Relaxed crystal structures

Co2RhS4 (Imma), relaxed in r2SCAN:
{"group": "Imma", "cell": {"a": 6.781, "b": 6.86, "c": 9.65}, "sites": [["Co", "4c", 0.25, 0.25, 0.25], ["Co", "4e", 0, 0.25, 0.6252], ["Rh", "4a", 0, 0, 0], ["S", "8h", 0, 0.027, 0.2439], ["S", "8i", 0.2357, 0.25, 0.0153]]}

LiRhGeO4 (Imma), relaxed in r2SCAN:
{"group": "Imma", "cell": {"a": 5.756, "b": 6.047, "c": 8.353}, "sites": [["Ge", "4c", 0.25, 0.25, 0.25], ["Li", "4e", 0, 0.25, 0.6229], ["Rh", "4a", 0, 0, 0], ["O", "8h", 0, 0.0354, 0.2441], ["O", "8i", 0.2343, 0.25, 0.0254]]}

AgPtRhO4 (Imma), relaxed in r2SCAN:
{"group": "Imma", "cell": {"a": 6.327, "b": 6.247, "c": 8.886}, "sites": [["Pt", "4c", 0.25, 0.25, 0.25], ["Ag", "4e", 0, 0.25, 0.6186], ["Rh", "4a", 0, 0, 0], ["O", "8h", 0, 0.0436, 0.23], ["O", "8i", 0.2075, 0.25, 0.0225]]}

NaPtRhO4 (Imma), relaxed in r2SCAN:
{"group": "Imma", "cell": {"a": 6.265, "b": 6.236, "c": 8.84}, "sites": [["Pt", "4c", 0.25, 0.25, 0.25], ["Na", "4e", 0, 0.25, 0.6226], ["Rh", "4a", 0, 0, 0], ["O", "8h", 0, 0.0421, 0.2312], ["O", "8i", 0.2111, 0.25, 0.0214]]}

NaCoPtO4 (Imma), relaxed in r2SCAN:
{"group": "Imma", "cell": {"a": 6.282, "b": 5.809, "c": 8.568}, "sites": [["Pt", "4c", 0.25, 0.25, 0.25], ["Na", "4e", 0, 0.25, 0.6101], ["Co", "4a", 0, 0, 0], ["O", "8h", 0, 0.0304, 0.2235], ["O", "8i", 0.1995, 0.25, 0.0147]]}

NaPtAlO4 (Imma), relaxed in r2SCAN:
{"group": "Imma", "cell": {"a": 6.319, "b": 5.77, "c": 8.537}, "sites": [["Pt", "4c", 0.25, 0.25, 0.25], ["Na", "4e", 0, 0.25, 0.6035], ["Al", "4a", 0, 0, 0], ["O", "8h", 0, 0.0293, 0.2261], ["O", "8i", 0.1989, 0.25, 0.0132]]}

AgCoPtO4 (Imma), relaxed in r2SCAN:
{"group": "Imma", "cell": {"a": 6.393, "b": 5.78, "c": 8.638}, "sites": [["Pt", "4c", 0.25, 0.25, 0.25], ["Ag", "4e", 0, 0.25, 0.5931], ["Co", "4a", 0, 0, 0], ["O", "8h", 0, 0.0308, 0.2227], ["O", "8i", 0.1944, 0.25, 0.0168]]}

NaCoPdO4 (Imma), relaxed in r2SCAN:
{"group": "Imma", "cell": {"a": 6.224, "b": 5.807, "c": 8.507}, "sites": [["Pd", "4c", 0.25, 0.25, 0.25], ["Na", "4e", 0, 0.25, 0.6104], ["Co", "4a", 0, 0, 0], ["O", "8h", 0, 0.0287, 0.2237], ["O", "8i", 0.1997, 0.25, 0.0143]]}

NaCoPtO4 (P4122), relaxed in r2SCAN:
{"group": "P4_122", "cell": {"a": 6.055, "c": 8.548}, "sites": [["Co", "4a", 0, 0.232, 0], ["Pt", "4b", 0.5, 0.2318, 0], ["Na", "4c", 0.258, 0.258, 0.375], ["O", "8d", 0.9738, 0.2371, 0.2252], ["O", "8d", 0.5566, 0.2367, 0.2341]]}

NaCoPtO4 (Pnma), relaxed in r2SCAN:
{"group": "Pnma", "cell": {"a": 8.854, "b": 2.963, "c": 10.577}, "sites": [["Na", "4c", 0.7681, 0.25, 0.6541], ["Co", "4c", 0.4232, 0.25, 0.0955], ["Pt", "4c", 0.441, 0.25, 0.6208], ["O", "4c", 0.2052, 0.25, 0.1634], ["O", "4c", 0.1123, 0.25, 0.4822], ["O", "4c", 0.5315, 0.25, 0.7954], ["O", "4c", 0.4116, 0.25, 0.4264]]}

NaCoPtO4 (Pmmn), relaxed in r2SCAN:
{"group": "Pmmn", "origin": 2, "cell": {"a": 5.915, "b": 11.035, "c": 5.111}, "sites": [["Co", "4e", 0.25, 0.9966, -0.0022], ["Pt", "4d", 0, 0, 0.5], ["Na", "2a", 0.25, 0.25, 1.0111], ["Na", "2b", 0.25, 0.75, 0.3296], ["O", "4e", 0.25, 0.0882, 0.313], ["O", "4e", 0.25, 0.9069, 0.6763], ["O", "8g", 0.0017, 0.0896, 0.8463]]}

NaPtRhO4 (Pmmn), relaxed in r2SCAN:
{"group": "Pmmn", "origin": 2, "cell": {"a": 6.163, "b": 11.058, "c": 5.323}, "sites": [["Rh", "4e", 0.25, 0.9956, -0.0027], ["Pt", "4d", 0, 0, 0.5], ["Na", "2a", 0.25, 0.25, 1.0087], ["Na", "2b", 0.25, 0.75, 0.335], ["O", "4e", 0.25, 0.0874, 0.3289], ["O", "4e", 0.25, 0.9074, 0.6561], ["O", "8g", 0.0028, 0.0927, 0.8307]]}
